Relaxed structures: Au3In with Cu on 4 of 18 Au sites and Sb on 1 of 6 In sites

The cell and atoms relaxed within their starting symmetry. The learned potential PET-MAD chose the sites of any additives.

The crystal (Au14Cu4In5Sb), relaxed in r2SCAN:
24
Lattice="7.0137 -0.2024 0.0382 3.0121 6.8011 0.0077 0.6046 1.4391 8.84" pbc="T T T"
Au 4.505 4.806 0.154
Au 2.064 3.118 0.609
In 6.266 2.62 1.043
Au 4.082 0.829 1.182
Au 1.284 0.562 1.697
In 9.09 5.439 1.979
Au 6.335 5.092 2.382
Au 3.89 3.536 2.746
Cu 8.26 2.998 3.302
Au 6.23 1.164 3.485
Sb 3.164 1.069 4.052
Au 4.15 5.918 4.417
Au 8.197 5.385 4.674
In 5.922 3.659 4.864
Cu 2.961 3.64 5.335
Au 0.926 1.89 5.659
Au 5.006 1.099 6.212
Cu 6.086 6.048 6.49
In 3.07 6.066 6.959
Au 7.858 4.13 7.242
Au 4.833 3.802 7.426
In 2.773 1.924 7.789
Au 6.846 1.517 8.36
Cu 7.743 6.54 8.559
